Relaxed structures from a DFT study of F at the Σ11 (113)[1-10] symmetric tilt grain boundary in fcc Cu

They can include metastable forms and reference structures, such as a clean host or a free molecule. Learned potentials proposed many of the starting structures, and made any amorphous part.

A slab (Cu176F), relaxed in r2SCAN with the first 24 atoms held:
177
Lattice="5.0567 -8.3857 0 5.0567 8.3857 0 0 0 35.59" pbc="T T F"
Cu 3.157 -3.975 16.061
Cu 5.686 -3.975 16.061
Cu 1.893 0.218 16.061
Cu 4.422 0.218 16.061
Cu 6.95 0.218 16.061
Cu 9.479 0.218 16.061
Cu 3.157 4.411 16.061
Cu 5.686 4.411 16.061
Cu 5.686 -6.247 17.254
Cu 1.893 -2.054 17.254
Cu 4.422 -2.054 17.254
Cu 6.95 -2.054 17.254
Cu 3.158 2.139 17.254
Cu 5.686 2.139 17.254
Cu 8.214 2.139 17.254
Cu 4.422 6.332 17.254
Cu 3.157 -3.977 18.452
Cu 5.686 -3.977 18.452
Cu 1.893 0.216 18.452
Cu 4.422 0.216 18.452
Cu 6.95 0.216 18.452
Cu 9.479 0.216 18.452
Cu 3.157 4.409 18.452
Cu 5.686 4.409 18.452
F 3.186 3.938 5.008
Cu 6.912 -4.391 6.396
Cu 4.512 3.996 6.399
Cu 4.424 -4.363 6.511
Cu 0.656 -0.185 6.515
Cu 3.184 -0.179 6.517
Cu 5.712 -0.185 6.515
Cu 8.241 -0.184 6.519
Cu 7 4.023 6.511
Cu 4.447 -6.655 7.431
Cu 3.184 -2.458 7.445
Cu 5.717 -2.474 7.444
Cu 6.977 1.732 7.431
Cu 5.708 5.912 7.445
Cu 8.24 -2.473 7.479
Cu 1.914 1.712 7.462
Cu 4.454 1.712 7.462
Cu 5.738 -4.767 8.52
Cu 3.182 3.616 8.523
Cu 5.683 3.619 8.521
Cu 3.182 -4.779 8.569
Cu 1.916 -0.588 8.568
Cu 4.448 -0.588 8.568
Cu 6.972 -0.582 8.565
Cu 9.505 -0.583 8.565
Cu 5.7 -7.04 9.629
Cu 1.917 -2.854 9.632
Cu 4.442 -2.854 9.632
Cu 6.972 -2.856 9.629
Cu 3.179 1.345 9.626
Cu 5.714 1.346 9.63
Cu 8.236 1.342 9.625
Cu 4.444 5.53 9.628
Cu 4.448 -5.13 10.698
Cu 6.969 -5.134 10.703
Cu 0.646 -0.942 10.713
Cu 3.176 -0.941 10.715
Cu 5.705 -0.941 10.713
Cu 8.233 -0.94 10.715
Cu 4.438 3.252 10.703
Cu 6.96 3.256 10.698
Cu 3.171 -3.226 11.788
Cu 5.701 -3.225 11.782
Cu 1.906 0.97 11.781
Cu 4.435 0.97 11.782
Cu 6.965 0.97 11.785
Cu 9.49 0.97 11.785
Cu 3.171 5.16 11.783
Cu 5.697 5.16 11.782
Cu 5.695 -5.514 12.871
Cu 1.902 -1.323 12.872
Cu 4.432 -1.323 12.873
Cu 6.959 -1.321 12.875
Cu 3.166 2.872 12.869
Cu 5.695 2.872 12.871
Cu 8.223 2.873 12.861
Cu 4.431 7.064 12.875
Cu 4.428 -3.605 13.928
Cu 6.956 -3.604 13.929
Cu 0.634 0.59 13.927
Cu 3.162 0.589 13.927
Cu 5.691 0.59 13.928
Cu 8.22 0.59 13.931
Cu 4.426 4.782 13.929
Cu 6.954 4.781 13.927
Cu 4.424 -5.892 15.046
Cu 3.161 -1.7 15.046
Cu 5.689 -1.7 15.048
Cu 8.218 -1.699 15.048
Cu 1.897 2.493 15.047
Cu 4.425 2.493 15.046
Cu 6.955 2.494 15.045
Cu 5.69 6.686 15.048
Cu 4.425 -5.895 19.462
Cu 3.16 -1.701 19.462
Cu 5.689 -1.702 19.461
Cu 8.217 -1.702 19.461
Cu 1.896 2.491 19.461
Cu 4.425 2.491 19.461
Cu 6.953 2.491 19.463
Cu 5.689 6.684 19.461
Cu 4.428 -3.605 20.587
Cu 6.957 -3.606 20.587
Cu 0.636 0.587 20.587
Cu 3.164 0.587 20.587
Cu 5.693 0.587 20.587
Cu 8.221 0.587 20.587
Cu 4.428 4.78 20.587
Cu 6.957 4.78 20.587
Cu 5.696 -5.517 21.636
Cu 1.903 -1.324 21.635
Cu 4.431 -1.324 21.635
Cu 6.96 -1.325 21.635
Cu 3.167 2.868 21.634
Cu 5.695 2.868 21.636
Cu 8.224 2.869 21.635
Cu 4.431 7.061 21.635
Cu 3.17 -3.227 22.735
Cu 5.699 -3.227 22.735
Cu 1.906 0.966 22.735
Cu 4.435 0.966 22.735
Cu 6.963 0.966 22.735
Cu 9.491 0.966 22.735
Cu 3.17 5.159 22.735
Cu 5.699 5.159 22.735
Cu 4.439 -5.135 23.798
Cu 6.968 -5.135 23.798
Cu 0.646 -0.942 23.799
Cu 3.175 -0.942 23.798
Cu 5.703 -0.942 23.798
Cu 8.232 -0.942 23.798
Cu 4.438 3.251 23.798
Cu 6.967 3.251 23.798
Cu 5.708 -7.043 24.887
Cu 1.915 -2.85 24.887
Cu 6.972 -2.85 24.888
Cu 4.444 -2.85 24.888
Cu 3.179 1.343 24.888
Cu 5.708 1.343 24.887
Cu 8.236 1.343 24.888
Cu 4.443 5.536 24.888
Cu 3.183 -4.762 25.963
Cu 5.712 -4.762 25.963
Cu 1.919 -0.569 25.963
Cu 4.447 -0.569 25.963
Cu 6.976 -0.57 25.963
Cu 9.504 -0.57 25.963
Cu 3.183 3.623 25.964
Cu 5.711 3.623 25.963
Cu 4.45 -6.687 27.034
Cu 3.186 -2.494 27.035
Cu 5.714 -2.494 27.035
Cu 8.243 -2.494 27.035
Cu 1.922 1.699 27.034
Cu 4.45 1.699 27.035
Cu 6.978 1.699 27.035
Cu 5.714 5.892 27.034
Cu 4.453 -4.375 28.159
Cu 6.981 -4.375 28.159
Cu 0.66 -0.183 28.158
Cu 3.188 -0.182 28.159
Cu 5.717 -0.182 28.159
Cu 8.245 -0.183 28.159
Cu 4.452 4.01 28.159
Cu 6.98 4.01 28.158
Cu 5.717 -6.281 29.086
Cu 1.924 -2.088 29.086
Cu 4.453 -2.087 29.087
Cu 6.981 -2.087 29.087
Cu 3.188 2.105 29.086
Cu 5.716 2.105 29.087
Cu 8.245 2.105 29.086
Cu 4.452 6.298 29.086

A slab (Cu176F), relaxed in r2SCAN with the first 24 atoms held:
177
Lattice="5.0567 -8.3857 0 5.0567 8.3857 0 0 0 35.59" pbc="T T F"
Cu 3.157 -3.975 16.061
Cu 5.686 -3.975 16.061
Cu 1.893 0.218 16.061
Cu 4.422 0.218 16.061
Cu 6.95 0.218 16.061
Cu 9.479 0.218 16.061
Cu 3.157 4.411 16.061
Cu 5.686 4.411 16.061
Cu 5.686 -6.247 17.254
Cu 1.893 -2.054 17.254
Cu 4.422 -2.054 17.254
Cu 6.95 -2.054 17.254
Cu 3.158 2.139 17.254
Cu 5.686 2.139 17.254
Cu 8.214 2.139 17.254
Cu 4.422 6.332 17.254
Cu 3.157 -3.977 18.452
Cu 5.686 -3.977 18.452
Cu 1.893 0.216 18.452
Cu 4.422 0.216 18.452
Cu 6.95 0.216 18.452
Cu 9.479 0.216 18.452
Cu 3.157 4.409 18.452
Cu 5.686 4.409 18.452
Cu 4.448 -4.37 6.506
Cu 6.976 -4.37 6.506
Cu 0.655 -0.177 6.506
Cu 3.184 -0.177 6.506
Cu 5.712 -0.177 6.506
Cu 8.24 -0.177 6.506
Cu 4.448 4.016 6.506
Cu 6.976 4.016 6.506
Cu 4.448 -6.657 7.43
Cu 3.184 -2.464 7.43
Cu 5.712 -2.464 7.43
Cu 8.241 -2.464 7.43
Cu 1.919 1.729 7.43
Cu 4.448 1.728 7.431
Cu 6.976 1.729 7.43
Cu 5.712 5.921 7.43
Cu 3.182 -4.776 8.559
Cu 5.71 -4.776 8.559
Cu 1.917 -0.583 8.559
Cu 4.446 -0.583 8.559
Cu 6.974 -0.583 8.559
Cu 9.503 -0.583 8.559
Cu 3.182 3.609 8.559
Cu 5.71 3.609 8.559
Cu 5.707 -7.044 9.623
Cu 1.915 -2.851 9.623
Cu 4.443 -2.851 9.623
Cu 6.971 -2.851 9.623
Cu 3.178 1.342 9.623
Cu 5.707 1.341 9.623
Cu 8.236 1.341 9.623
Cu 4.443 5.534 9.623
Cu 4.439 -5.134 10.709
Cu 6.968 -5.134 10.709
Cu 0.647 -0.942 10.709
Cu 3.175 -0.942 10.709
Cu 5.704 -0.942 10.709
Cu 8.232 -0.942 10.709
Cu 4.439 3.251 10.709
Cu 6.968 3.251 10.709
Cu 3.17 -3.225 11.781
Cu 5.698 -3.225 11.782
Cu 1.906 0.968 11.781
Cu 4.434 0.968 11.781
Cu 6.963 0.968 11.781
Cu 9.491 0.968 11.781
Cu 3.17 5.161 11.781
Cu 5.698 5.161 11.781
Cu 5.694 -5.515 12.87
Cu 1.902 -1.322 12.87
Cu 4.43 -1.322 12.87
Cu 6.959 -1.322 12.87
Cu 3.166 2.87 12.871
Cu 5.694 2.87 12.87
Cu 8.223 2.87 12.87
Cu 4.43 7.063 12.87
Cu 4.427 -3.605 13.928
Cu 6.955 -3.605 13.928
Cu 0.634 0.588 13.928
Cu 3.163 0.588 13.928
Cu 5.691 0.588 13.928
Cu 8.22 0.588 13.928
Cu 4.427 4.781 13.928
Cu 6.955 4.781 13.928
Cu 4.425 -5.893 15.046
Cu 3.161 -1.7 15.046
Cu 5.689 -1.7 15.046
Cu 8.218 -1.7 15.046
Cu 1.897 2.493 15.045
Cu 4.425 2.493 15.046
Cu 6.953 2.493 15.047
Cu 5.689 6.686 15.045
Cu 4.426 -5.894 19.461
Cu 3.16 -1.702 19.461
Cu 5.689 -1.701 19.463
Cu 8.219 -1.701 19.461
Cu 1.896 2.491 19.461
Cu 4.425 2.492 19.462
Cu 6.954 2.492 19.461
Cu 5.689 6.685 19.463
Cu 4.429 -3.605 20.586
Cu 6.957 -3.605 20.586
Cu 0.636 0.588 20.587
Cu 3.164 0.589 20.587
Cu 5.693 0.587 20.586
Cu 8.222 0.589 20.586
Cu 4.429 4.781 20.588
Cu 6.957 4.782 20.588
Cu 5.696 -5.516 21.634
Cu 1.902 -1.321 21.638
Cu 4.428 -1.323 21.634
Cu 6.964 -1.323 21.634
Cu 3.167 2.87 21.634
Cu 5.696 2.87 21.634
Cu 8.225 2.87 21.634
Cu 4.433 7.064 21.638
Cu 3.171 -3.224 22.733
Cu 5.699 -3.224 22.732
Cu 1.906 0.968 22.733
Cu 4.434 0.967 22.734
Cu 6.964 0.967 22.733
Cu 9.492 0.968 22.733
Cu 3.171 5.161 22.733
Cu 5.699 5.163 22.736
Cu 4.441 -5.133 23.796
Cu 6.967 -5.133 23.796
Cu 0.646 -0.935 23.807
Cu 3.168 -0.939 23.806
Cu 5.704 -0.942 23.786
Cu 8.239 -0.939 23.806
Cu 4.438 3.253 23.794
Cu 6.969 3.253 23.794
Cu 5.708 -7.038 24.89
Cu 4.443 -2.85 24.884
Cu 6.973 -2.85 24.884
Cu 1.913 -2.843 24.889
Cu 3.172 1.346 24.887
Cu 5.708 1.348 24.884
Cu 8.243 1.345 24.886
Cu 4.446 5.542 24.888
Cu 4.451 -0.568 25.943
Cu 6.972 -0.568 25.944
Cu 3.184 -4.761 25.955
Cu 5.712 -4.763 25.961
Cu 1.908 -0.559 25.994
Cu 9.515 -0.559 25.993
Cu 3.182 3.625 25.956
Cu 5.712 3.63 25.955
Cu 3.19 -2.497 27.03
Cu 5.715 -2.486 27.022
Cu 8.239 -2.497 27.03
Cu 4.447 1.698 27.024
Cu 6.982 1.698 27.024
Cu 5.714 5.903 27.048
Cu 4.461 -6.679 27.053
Cu 1.911 1.705 27.054
Cu 3.218 -0.198 28.126
Cu 8.216 -0.197 28.127
Cu 4.455 4.005 28.14
Cu 6.977 4.006 28.139
Cu 4.461 -4.379 28.152
Cu 6.972 -4.38 28.152
Cu 0.659 -0.209 28.224
Cu 5.717 -0.182 28.152
Cu 1.954 -2.133 29.092
Cu 4.464 -2.093 29.084
Cu 6.97 -2.094 29.084
Cu 3.221 2.112 29.077
Cu 5.716 2.102 29.078
Cu 8.211 2.113 29.077
Cu 4.422 6.253 29.092
Cu 5.715 -6.204 29.179
F 0.663 0.532 30.152

A slab (Cu176F), relaxed in r2SCAN with the first 24 atoms held:
177
Lattice="5.0567 -8.3857 0 5.0567 8.3857 0 0 0 35.59" pbc="T T F"
Cu 3.157 -3.975 16.061
Cu 5.686 -3.975 16.061
Cu 1.893 0.218 16.061
Cu 4.422 0.218 16.061
Cu 6.95 0.218 16.061
Cu 9.479 0.218 16.061
Cu 3.157 4.411 16.061
Cu 5.686 4.411 16.061
Cu 5.686 -6.247 17.254
Cu 1.893 -2.054 17.254
Cu 4.422 -2.054 17.254
Cu 6.95 -2.054 17.254
Cu 3.158 2.139 17.254
Cu 5.686 2.139 17.254
Cu 8.214 2.139 17.254
Cu 4.422 6.332 17.254
Cu 3.157 -3.977 18.452
Cu 5.686 -3.977 18.452
Cu 1.893 0.216 18.452
Cu 4.422 0.216 18.452
Cu 6.95 0.216 18.452
Cu 9.479 0.216 18.452
Cu 3.157 4.409 18.452
Cu 5.686 4.409 18.452
Cu 4.448 -4.37 6.506
Cu 6.977 -4.371 6.506
Cu 0.656 -0.178 6.506
Cu 3.184 -0.178 6.506
Cu 5.712 -0.178 6.506
Cu 8.241 -0.178 6.506
Cu 4.448 4.015 6.506
Cu 6.976 4.015 6.506
Cu 4.448 -6.658 7.43
Cu 3.184 -2.465 7.43
Cu 5.713 -2.465 7.43
Cu 8.241 -2.465 7.43
Cu 1.92 1.728 7.43
Cu 4.448 1.728 7.43
Cu 6.976 1.728 7.43
Cu 5.712 5.921 7.431
Cu 3.182 -4.777 8.559
Cu 5.71 -4.777 8.559
Cu 1.918 -0.584 8.559
Cu 4.446 -0.584 8.559
Cu 6.974 -0.584 8.559
Cu 9.503 -0.584 8.559
Cu 3.182 3.609 8.559
Cu 5.71 3.609 8.559
Cu 5.708 -7.044 9.623
Cu 1.915 -2.852 9.623
Cu 4.443 -2.852 9.623
Cu 6.972 -2.852 9.623
Cu 3.179 1.341 9.623
Cu 5.707 1.341 9.623
Cu 8.236 1.341 9.623
Cu 4.443 5.534 9.623
Cu 4.44 -5.135 10.709
Cu 6.968 -5.135 10.709
Cu 0.647 -0.942 10.709
Cu 3.175 -0.942 10.709
Cu 5.704 -0.942 10.709
Cu 8.232 -0.942 10.709
Cu 4.439 3.251 10.709
Cu 6.968 3.251 10.709
Cu 3.17 -3.225 11.781
Cu 5.699 -3.225 11.782
Cu 1.906 0.968 11.781
Cu 4.434 0.968 11.782
Cu 6.963 0.968 11.781
Cu 9.491 0.968 11.781
Cu 3.17 5.161 11.781
Cu 5.699 5.161 11.781
Cu 5.695 -5.515 12.87
Cu 1.902 -1.323 12.87
Cu 4.431 -1.322 12.87
Cu 6.959 -1.322 12.87
Cu 3.167 2.87 12.87
Cu 5.695 2.871 12.87
Cu 8.223 2.87 12.87
Cu 4.43 7.063 12.87
Cu 4.427 -3.605 13.928
Cu 6.956 -3.605 13.928
Cu 0.634 0.588 13.927
Cu 3.163 0.588 13.928
Cu 5.691 0.588 13.928
Cu 8.22 0.588 13.927
Cu 4.427 4.781 13.928
Cu 6.955 4.781 13.928
Cu 4.425 -5.893 15.046
Cu 3.161 -1.7 15.046
Cu 5.69 -1.7 15.046
Cu 8.218 -1.7 15.046
Cu 1.897 2.493 15.046
Cu 4.425 2.493 15.046
Cu 6.953 2.493 15.046
Cu 5.689 6.686 15.045
Cu 4.425 -5.894 19.463
Cu 3.161 -1.702 19.46
Cu 5.69 -1.702 19.462
Cu 8.218 -1.702 19.459
Cu 1.897 2.491 19.462
Cu 4.425 2.491 19.462
Cu 6.954 2.492 19.463
Cu 5.689 6.685 19.461
Cu 4.428 -3.606 20.587
Cu 6.958 -3.606 20.585
Cu 0.636 0.589 20.587
Cu 3.165 0.587 20.588
Cu 5.694 0.589 20.587
Cu 8.222 0.588 20.587
Cu 4.429 4.78 20.586
Cu 6.958 4.78 20.587
Cu 5.698 -5.515 21.637
Cu 1.904 -1.324 21.633
Cu 4.431 -1.324 21.633
Cu 6.961 -1.323 21.632
Cu 3.168 2.871 21.638
Cu 5.694 2.87 21.637
Cu 8.225 2.87 21.64
Cu 4.432 7.062 21.632
Cu 3.172 -3.226 22.736
Cu 5.701 -3.226 22.732
Cu 1.907 0.97 22.734
Cu 4.435 0.97 22.733
Cu 6.964 0.968 22.734
Cu 9.492 0.967 22.734
Cu 3.171 5.162 22.732
Cu 5.699 5.16 22.732
Cu 4.446 -5.133 23.802
Cu 6.972 -5.129 23.807
Cu 0.647 -0.94 23.792
Cu 3.176 -0.94 23.794
Cu 5.705 -0.941 23.792
Cu 8.233 -0.94 23.795
Cu 4.435 3.256 23.807
Cu 6.962 3.252 23.801
Cu 5.714 -7.038 24.887
Cu 1.911 -2.851 24.885
Cu 4.449 -2.851 24.885
Cu 6.976 -2.847 24.886
Cu 3.18 1.345 24.889
Cu 5.703 1.347 24.886
Cu 8.237 1.346 24.882
Cu 4.441 5.539 24.886
Cu 3.183 -4.756 25.95
Cu 5.722 -4.758 25.981
Cu 1.918 -0.572 25.952
Cu 4.451 -0.573 25.951
Cu 6.976 -0.567 25.955
Cu 9.506 -0.567 25.955
Cu 3.183 3.628 25.995
Cu 5.702 3.627 25.976
Cu 4.449 -6.683 27.019
Cu 3.186 -2.486 27.026
Cu 5.719 -2.491 27.04
Cu 8.243 -2.487 27.043
Cu 1.93 1.702 27.048
Cu 4.443 1.7 27.046
Cu 6.98 1.702 27.018
Cu 5.711 5.894 27.038
Cu 4.437 -4.376 28.148
Cu 0.675 -0.184 28.14
Cu 5.705 -0.183 28.142
Cu 6.991 4.011 28.149
Cu 6.934 -4.367 28.179
Cu 3.189 -0.185 28.152
Cu 8.247 -0.168 28.15
Cu 4.493 4.017 28.171
Cu 5.664 -6.322 29.078
Cu 1.928 -2.092 29.084
Cu 4.451 -2.092 29.084
Cu 6.974 -2.035 29.094
Cu 5.763 2.069 29.076
Cu 8.242 2.112 29.081
Cu 4.462 6.347 29.09
Cu 3.191 1.997 29.15
F 3.127 3.774 29.978

A slab (Cu175F), relaxed in r2SCAN with the first 24 atoms held:
176
Lattice="5.0567 -8.3857 0 5.0567 8.3857 0 0 0 35.59" pbc="T T F"
Cu 3.157 -3.975 16.061
Cu 5.686 -3.975 16.061
Cu 1.893 0.218 16.061
Cu 4.422 0.218 16.061
Cu 6.95 0.218 16.061
Cu 9.479 0.218 16.061
Cu 3.157 4.411 16.061
Cu 5.686 4.411 16.061
Cu 5.686 -6.247 17.254
Cu 1.893 -2.054 17.254
Cu 4.422 -2.054 17.254
Cu 6.95 -2.054 17.254
Cu 3.158 2.139 17.254
Cu 5.686 2.139 17.254
Cu 8.214 2.139 17.254
Cu 4.422 6.332 17.254
Cu 3.157 -3.977 18.452
Cu 5.686 -3.977 18.452
Cu 1.893 0.216 18.452
Cu 4.422 0.216 18.452
Cu 6.95 0.216 18.452
Cu 9.479 0.216 18.452
Cu 3.157 4.409 18.452
Cu 5.686 4.409 18.452
F 6.975 -2.88 5.955
Cu 4.372 -4.412 6.527
Cu 0.659 -0.155 6.524
Cu 3.177 -0.155 6.524
Cu 5.7 -0.108 6.514
Cu 8.249 -0.109 6.514
Cu 4.512 3.977 6.529
Cu 6.971 4.035 6.519
Cu 3.17 -2.451 7.441
Cu 5.664 -2.478 7.395
Cu 8.28 -2.477 7.4
Cu 5.718 5.935 7.441
Cu 4.459 -6.652 7.474
Cu 4.433 1.734 7.474
Cu 1.917 1.757 7.463
Cu 6.975 1.752 7.451
Cu 5.725 -4.768 8.544
Cu 3.161 3.617 8.546
Cu 3.186 -4.768 8.58
Cu 1.916 -0.575 8.572
Cu 4.456 -0.588 8.561
Cu 6.973 -0.574 8.558
Cu 9.49 -0.589 8.561
Cu 5.701 3.618 8.581
Cu 5.703 -7.038 9.631
Cu 1.913 -2.842 9.637
Cu 4.462 -2.847 9.599
Cu 6.969 -2.849 9.591
Cu 3.181 1.347 9.632
Cu 5.71 1.342 9.645
Cu 8.232 1.343 9.644
Cu 4.421 5.539 9.6
Cu 4.44 -5.127 10.722
Cu 6.967 -5.125 10.707
Cu 0.643 -0.936 10.712
Cu 3.179 -0.937 10.711
Cu 5.709 -0.939 10.717
Cu 8.225 -0.939 10.717
Cu 4.436 3.258 10.722
Cu 6.966 3.258 10.709
Cu 3.179 -3.218 11.774
Cu 5.703 -3.217 11.777
Cu 1.906 0.976 11.782
Cu 4.433 0.972 11.788
Cu 6.963 0.97 11.797
Cu 9.493 0.972 11.788
Cu 3.165 5.169 11.777
Cu 5.689 5.168 11.773
Cu 5.694 -5.51 12.873
Cu 1.903 -1.32 12.869
Cu 4.431 -1.32 12.875
Cu 6.958 -1.319 12.88
Cu 3.165 2.876 12.873
Cu 5.698 2.875 12.874
Cu 8.22 2.875 12.873
Cu 4.43 7.066 12.874
Cu 4.427 -3.602 13.927
Cu 6.954 -3.602 13.927
Cu 0.635 0.59 13.928
Cu 3.161 0.59 13.929
Cu 5.688 0.591 13.933
Cu 8.221 0.591 13.933
Cu 4.425 4.784 13.927
Cu 6.955 4.785 13.92
Cu 4.424 -5.89 15.047
Cu 3.16 -1.699 15.047
Cu 5.689 -1.7 15.049
Cu 8.218 -1.7 15.048
Cu 1.896 2.493 15.046
Cu 4.425 2.495 15.046
Cu 5.689 6.686 15.046
Cu 6.953 2.494 15.051
Cu 4.426 -5.895 19.462
Cu 3.161 -1.702 19.462
Cu 5.689 -1.702 19.461
Cu 8.217 -1.702 19.461
Cu 1.897 2.491 19.46
Cu 4.425 2.491 19.462
Cu 6.954 2.491 19.462
Cu 5.689 6.684 19.462
Cu 4.428 -3.606 20.587
Cu 6.957 -3.606 20.588
Cu 0.637 0.587 20.587
Cu 3.165 0.587 20.587
Cu 5.693 0.587 20.587
Cu 8.222 0.587 20.587
Cu 4.429 4.78 20.587
Cu 6.957 4.78 20.587
Cu 5.697 -5.518 21.635
Cu 1.903 -1.325 21.635
Cu 4.432 -1.325 21.635
Cu 6.961 -1.325 21.635
Cu 3.167 2.868 21.635
Cu 5.696 2.868 21.635
Cu 8.225 2.868 21.635
Cu 4.432 7.061 21.635
Cu 3.171 -3.227 22.735
Cu 5.699 -3.227 22.735
Cu 1.907 0.966 22.735
Cu 4.435 0.966 22.734
Cu 6.964 0.965 22.734
Cu 9.492 0.965 22.734
Cu 3.171 5.158 22.735
Cu 5.699 5.159 22.735
Cu 4.44 -5.136 23.798
Cu 6.968 -5.135 23.799
Cu 0.647 -0.943 23.798
Cu 3.175 -0.943 23.798
Cu 5.704 -0.943 23.798
Cu 8.232 -0.942 23.798
Cu 4.439 3.25 23.798
Cu 6.968 3.25 23.798
Cu 5.708 -7.044 24.887
Cu 1.916 -2.851 24.888
Cu 4.444 -2.851 24.888
Cu 6.973 -2.851 24.887
Cu 3.18 1.342 24.887
Cu 5.708 1.342 24.887
Cu 8.237 1.342 24.887
Cu 4.444 5.535 24.887
Cu 3.184 -4.763 25.963
Cu 5.712 -4.763 25.963
Cu 1.92 -0.57 25.963
Cu 4.448 -0.57 25.963
Cu 6.976 -0.57 25.963
Cu 9.505 -0.57 25.963
Cu 3.184 3.623 25.963
Cu 5.712 3.623 25.963
Cu 4.451 -6.688 27.034
Cu 3.187 -2.495 27.035
Cu 5.715 -2.495 27.034
Cu 8.243 -2.494 27.034
Cu 1.923 1.698 27.034
Cu 4.451 1.698 27.034
Cu 6.979 1.698 27.033
Cu 5.715 5.891 27.034
Cu 4.454 -4.376 28.159
Cu 6.982 -4.376 28.158
Cu 0.661 -0.183 28.158
Cu 3.189 -0.183 28.159
Cu 5.718 -0.183 28.158
Cu 8.246 -0.183 28.158
Cu 4.453 4.009 28.158
Cu 6.982 4.01 28.158
Cu 5.718 -6.282 29.085
Cu 1.925 -2.088 29.086
Cu 4.453 -2.088 29.086
Cu 6.981 -2.089 29.086
Cu 3.189 2.104 29.086
Cu 5.717 2.104 29.086
Cu 8.246 2.104 29.085
Cu 4.453 6.297 29.085
